Relaxed structures: amorphous Fe61P20Si19

A learned potential made each cell by melting and quenching, and DFT then relaxed it at 0 K.

A cell of the glass, with its volume free (Fe61P20Si19), relaxed in r2SCAN:
100
Lattice="10.548 0 0 0 10.548 0 0 0 10.548" pbc="T T T"
Fe 1.465 7.071 0.089
Si 1.005 9.417 0.057
Fe 8.066 1.724 0.218
Fe 3.298 9.125 0.232
Si 0.475 4.606 0.591
Fe 2.713 4.848 0.606
Si 8.348 10.027 0.725
P 7.627 7.393 0.796
Fe 10.442 0.626 0.999
Si 1.625 2.471 0.989
P 4.781 4.258 1.012
Fe 6.613 5.497 0.991
Si 4.02 0.91 1.055
Fe 9.77 8.17 1.077
P 3.202 6.95 1.425
Fe 5.373 7.81 1.399
Fe 6.074 10.28 1.378
Fe 9.762 2.865 1.529
Fe 9.155 5.57 1.719
Si 7.555 3.561 1.802
Fe 2.146 0.295 2.036
Fe 3.542 2.911 2.242
Fe 1.109 6.269 2.418
Fe 1.487 8.616 2.378
Si 3.878 9.22 2.53
Fe 8.311 1.126 2.635
Fe 7.675 8.721 2.588
Fe 1.012 3.851 2.828
Si 9.848 9.809 2.841
Si 5.56 6.051 2.93
Fe 0.359 1.506 3.335
Si 3.044 4.843 3.265
Fe 4.487 0.802 3.439
P 6.539 0.068 3.55
Fe 7.783 5.5 3.645
Fe 3.568 7.002 3.63
Si 5.204 3.098 3.764
Fe 8.85 3.265 3.822
P 10.059 5.24 3.831
Fe 9.785 7.547 3.77
Fe 5.643 8.526 3.981
P 2.374 0.948 4.12
P 1.527 7.736 4.497
P 7.675 7.468 4.745
Fe 8.104 9.682 4.743
Fe 3.087 9.431 4.765
Fe 2.803 3.052 4.887
Fe 0.319 9.63 4.861
Fe 6.925 1.782 5.008
Fe 1.432 5.561 4.953
Si 9.33 1.124 5.05
Si 0.401 3.081 5.128
Fe 5.905 6.076 5.187
P 7.353 4.092 5.435
Si 4.514 1.608 5.624
Si 3.628 5.215 5.756
Si 4.308 7.712 5.905
Fe 5.612 10.094 5.921
Fe 5.308 3.696 6.044
Fe 9.509 4.679 5.962
Fe 1.432 0.905 6.105
Fe 9.338 8.198 6.281
Fe 6.655 8.076 6.734
Fe 1.697 8.623 6.708
Fe 8.12 0.024 6.939
Si 0.318 6.39 6.865
Fe 1.554 3.96 7.012
Si 3.385 10.41 6.994
Fe 9.894 2.023 7.2
P 10.497 10.1 7.172
Fe 6.006 1.433 7.472
Fe 2.574 6.462 7.465
Fe 3.445 2.244 7.612
Fe 5.074 5.992 7.629
Fe 7.529 3.693 7.666
P 1.361 1.899 8.121
P 9.714 4.04 8.066
Fe 4.397 8.521 8.081
P 5.158 3.713 8.249
Fe 8.78 6.255 8.181
P 8.301 8.524 8.373
P 8.164 1.705 8.537
Fe 0.125 8.169 8.621
Si 2.982 4.605 8.853
P 2.37 8.199 8.921
Fe 0.691 5.322 8.972
Fe 4.372 0.317 9.051
P 6.87 5.352 9.1
Fe 6.981 10.207 9.237
Fe 6.63 7.454 9.313
Fe 9.629 10.393 9.287
Fe 10.422 2.402 9.75
Fe 2.141 0.859 9.944
Fe 4.122 6.673 9.853
P 5.351 8.975 10.045
Fe 3.94 2.696 10.097
Fe 6.377 3.488 10.142
Fe 8.813 4.381 10.134
P 9.818 6.545 10.142
P 5.892 1.373 10.315

A cell of the glass, with its volume free (Fe61P20Si19), relaxed in r2SCAN:
100
Lattice="10.5878 0 0 0 10.5878 0 0 0 10.5878" pbc="T T T"
Fe 8.464 4.242 0.15
Fe 8.35 6.959 0.392
P 3.63 6.116 0.53
Fe 5.769 2.191 0.603
Fe 1.882 4.57 0.566
Si 10.487 5.831 0.573
Fe 4.157 8.641 0.61
Fe 6.694 8.919 0.691
P 8.888 1.9 0.86
Si 8.968 9.314 0.894
Fe 1.795 7.34 1.214
Fe 5.88 6.484 1.251
Fe 10.457 3.553 1.631
Fe 4.315 4.218 1.63
Fe 7.235 0.465 1.85
P 0.575 1.23 1.76
P 6.529 4.303 1.757
Fe 0.603 9.688 1.808
Fe 4.678 0.008 2.139
P 3.867 2.07 2.114
Fe 10.06 7.536 2.115
Fe 8.568 5.559 2.333
P 2.825 9.198 2.39
Fe 8.123 3.037 2.574
Si 5.506 8.47 2.735
Fe 3.644 6.894 2.751
Fe 7.823 8.176 2.832
P 2.697 4.752 2.944
Fe 0.752 5.663 2.88
Fe 2.379 0.664 3.26
Fe 5.788 2.262 3.3
Si 6.496 6.243 3.488
Si 1.044 2.614 3.576
P 9.806 9.069 3.683
Fe 1.415 8.175 3.818
P 7.879 1.476 4.058
Fe 3.351 3.002 4.055
Si 9.66 4.517 4.077
Fe 6.208 10.399 4.063
Fe 0.157 0.409 4.216
Fe 3.889 9.182 4.414
Si 4.112 0.847 4.919
Fe 2.747 5.92 4.862
Fe 8.484 6.558 4.895
P 5.252 3.647 4.965
Fe 7.557 3.678 5.011
Fe 6.526 8.159 5.007
Fe 9.769 2.456 5.061
Si 0.403 6.534 5.141
Fe 1.138 4.215 5.242
Fe 8.453 10.24 5.165
P 4.469 7.292 5.284
Fe 5.842 5.61 5.505
Si 1.886 10.092 5.541
Fe 6.248 1.521 5.835
Fe 1.859 1.881 5.807
Fe 10.47 8.76 5.89
Fe 2.24 7.907 6.342
Fe 3.581 4.093 6.386
Si 5.798 9.827 6.434
P 8.275 8.427 6.536
Fe 9.82 5.139 6.629
Fe 10.362 0.576 6.81
Si 8.324 2.064 6.862
P 7.526 5.435 6.884
Fe 3.84 6.371 7.146
Fe 3.603 10.315 7.079
Si 0.162 3.004 7.236
Si 1.637 5.369 7.202
Si 3.997 2.024 7.291
Fe 6.135 3.446 7.252
Fe 6.31 7.346 7.301
Fe 7.944 10.509 7.599
Si 0.132 7.311 7.703
Si 1.772 1.085 7.987
Fe 8.487 3.963 8.226
P 3.547 8.354 8.236
Fe 1.375 9.348 8.175
Fe 5.797 0.977 8.313
Fe 2.41 3.399 8.437
P 4.47 4.644 8.45
Fe 5.625 9.196 8.802
P 9.805 10.193 8.898
Si 9.196 6.051 9.013
Fe 8.262 8.497 9.025
Fe 9.491 1.934 9.233
P 7.075 2.627 9.273
Fe 0.262 4.298 9.28
Fe 1.938 6.601 9.29
Fe 4.591 6.741 9.329
Fe 3.48 0.96 9.515
P 6.553 7.273 9.706
Fe 7.68 0.366 9.983
Fe 0.897 0.409 10.14
Fe 6.079 4.583 10.082
Fe 0.004 8.195 10.082
P 1.301 2.534 10.195
Si 3.828 3.24 10.268
Si 5.375 0.05 10.538
P 2.063 9.224 10.463

A cell of the glass, with its volume free (Fe61P20Si19), relaxed in r2SCAN:
100
Lattice="10.5435 0 0 0 10.5435 0 0 0 10.5435" pbc="T T T"
Fe 1.57 3.481 0.016
Fe 9.188 7.525 0.078
Si 10.144 4.881 0.17
Fe 6.899 6.605 0.221
Si 3.605 10.424 0.367
Fe 9.764 2.581 0.57
Fe 5.64 2.587 0.708
Fe 3.613 4.49 1.031
P 0.591 8.225 0.983
Fe 9.553 10.244 1.09
Si 7.432 8.771 1.207
P 0.919 1.495 1.448
Fe 2.48 7.064 1.395
Si 4.797 7.294 1.35
P 7.794 2.636 1.497
Fe 7.056 0.483 1.667
Fe 3.134 1.98 1.796
Fe 1.684 9.954 1.802
Fe 6.399 4.76 1.942
P 8.32 6.211 1.899
Fe 0.006 6.297 2.079
Fe 0.744 3.609 2.343
Fe 5.272 9.418 2.304
P 5.065 1.121 2.601
P 2.05 5.313 2.577
Fe 6.564 7.185 2.709
Fe 9.318 1.57 2.825
Fe 8.87 4.192 2.774
Fe 9.107 8.313 2.758
P 3.095 8.53 2.91
Si 4.65 3.582 3.031
Fe 4.209 5.867 3.153
P 10.364 10.1 3.3
Fe 6.714 2.497 3.366
Fe 1.531 1.494 3.716
Si 7.209 8.995 3.791
Fe 3.476 10.519 3.778
Fe 2.177 6.928 4.154
P 0.002 7.421 4.197
Si 10.26 2.951 4.369
Fe 2.672 3.834 4.43
Fe 0.358 5.166 4.445
Fe 8.452 6.216 4.354
Fe 4.786 8.35 4.506
Fe 6.051 0.229 4.565
P 7.469 4.164 4.564
Si 5.961 6.359 4.641
P 8.013 1.12 4.668
Fe 4.262 1.953 4.725
Fe 1.526 9.401 4.867
Fe 10.106 0.655 5.221
Fe 9.003 8.577 5.449
Fe 3.924 5.821 5.636
P 2.247 0.926 5.73
Fe 6.851 2.567 6.012
Fe 9.171 4.448 6.076
Si 3.054 8.039 6.094
P 6.715 9.136 6.067
P 1.812 5.208 6.202
Fe 0.955 3.023 6.297
Si 4.554 3.591 6.252
Fe 6.444 5.025 6.324
Fe 4.191 10.138 6.297
Fe 10.501 6.605 6.409
Si 9.104 2.146 6.722
Si 7.97 6.704 6.711
P 0.074 9.572 6.757
Fe 5.417 7.461 6.945
P 5.466 1.295 7.107
Fe 8.491 10.355 7.328
Fe 3.29 1.776 7.505
Fe 2.159 9.756 7.634
Fe 0.452 1.048 7.683
Si 7.743 3.886 7.898
Si 4.465 5.352 7.853
Fe 2.598 6.697 7.87
Fe 9.291 8.163 7.957
Fe 6.091 9.876 8.08
Fe 0.849 4.984 8.284
Fe 7.341 1.65 8.399
Si 4.115 8.75 8.436
P 1.6 2.823 8.475
Fe 5.426 3.283 8.472
Fe 6.576 5.735 8.6
Fe 9.846 3.218 8.743
P 0.54 7.233 8.692
Fe 9.026 5.843 8.808
Si 7.134 7.911 8.859
Fe 0.19 9.525 9.372
Si 9.443 1.007 9.451
Fe 8.001 9.849 9.745
Fe 4.34 6.733 9.753
Fe 1.738 0.867 9.891
Si 3.656 2.372 9.912
Fe 2.343 8.519 9.926
Si 2.297 5.742 10.044
P 6.203 0.661 10.08
Fe 7.833 4.038 10.301
P 5.502 4.758 10.291
Fe 5.447 9.128 10.418

A cell of the glass, with its volume free (Fe61P20Si19), relaxed in r2SCAN:
100
Lattice="10.551 0 0 0 10.551 0 0 0 10.551" pbc="T T T"
Fe 5.194 1.522 0.008
Fe 6.5 5.479 0.331
Fe 6.59 9.381 0.271
Si 4.694 3.786 0.614
Fe 0.764 5.331 0.564
Fe 1.123 7.94 0.711
Fe 3.952 8.843 1.102
Si 9.04 2.163 1.211
P 2.725 6.153 1.232
Fe 2.922 1.254 1.34
P 8.505 9.596 1.48
Si 5.519 7.126 1.612
Fe 7.15 0.838 1.742
Fe 0.662 3.059 1.705
Fe 6.714 3.272 1.695
Fe 8.999 4.532 1.745
P 9.986 6.575 1.713
Fe 7.912 7.327 1.739
P 5.041 0.174 1.819
Fe 0.065 0.491 1.846
Si 1.896 9.689 2.262
Fe 4.384 5.121 2.516
P 2.815 3.304 2.562
Si 6.977 5.304 2.595
Fe 10.207 8.596 2.673
Fe 6.224 9.07 2.803
Fe 4.831 2.167 2.933
Fe 2.584 7.614 2.905
Fe 1.745 5.209 3.138
Fe 1.967 1.386 3.571
Si 7.267 2.142 3.595
P 10.313 4.128 3.625
Fe 3.777 10.048 3.551
Fe 8.477 10.507 3.725
P 4.443 7.993 3.808
Fe 9.514 6.31 3.902
P 8.003 8.182 3.875
Fe 6.217 6.773 4.033
P 0.255 0.017 4.083
Fe 9.764 2.041 4.053
P 0.983 7.197 4.249
Fe 8.055 4.113 4.349
Fe 6.118 0.302 4.426
Si 5.556 4.567 4.541
Fe 3.306 3.553 4.785
Fe 3.536 6.012 4.891
Si 3.977 1.229 4.973
Fe 9.748 8.881 5.147
Fe 1.071 4.986 5.441
Si 1.093 2.548 5.518
Fe 5.726 2.575 5.555
Fe 2.682 8.388 5.568
Fe 5.583 8.782 5.567
Fe 2.039 0.308 5.853
Si 7.935 1.841 5.909
Fe 8.023 7.406 6.031
Si 7.766 9.848 6.005
Si 9.313 5.419 6.084
Fe 10.076 0.652 6.204
P 5.911 6.583 6.248
Fe 0.355 7.196 6.37
Fe 7.105 4.22 6.608
Fe 9.614 3.158 6.732
Fe 4.693 4.789 6.908
P 0.794 9.339 6.892
Si 4.026 9.879 6.898
Fe 6.072 0.591 6.981
Si 2.378 6.349 7.007
Si 2.556 3.905 7.074
Fe 3.681 1.677 7.196
Fe 4.323 7.53 7.563
P 5.57 2.854 7.896
Fe 0.495 4.875 7.894
Fe 6.641 8.725 7.908
Fe 1.27 2.19 7.963
Fe 9.126 9.488 7.955
Fe 9.068 7.088 8.143
Fe 6.802 6.169 8.249
P 9.701 1.414 8.32
Si 8.591 4.598 8.297
Fe 7.619 2.353 8.531
Fe 1.002 8.343 8.758
Fe 3.748 3.434 9.074
P 6.818 0.334 9.169
Si 4.867 5.34 9.229
Fe 4.663 9.994 9.163
Si 3.033 1.249 9.391
Fe 2.624 6.08 9.358
P 0.339 6.47 9.359
P 3.121 8.383 9.386
Fe 9.853 3.301 9.759
Fe 5.123 7.516 9.884
Si 1.708 3.541 10.017
P 7.438 7.474 9.964
P 10.525 9.631 10.079
Fe 8.842 0.421 10.184
Fe 0.68 1.37 10.236
Fe 8.912 5.808 10.249
P 7.598 3.648 10.3
Fe 2.123 10.016 10.473
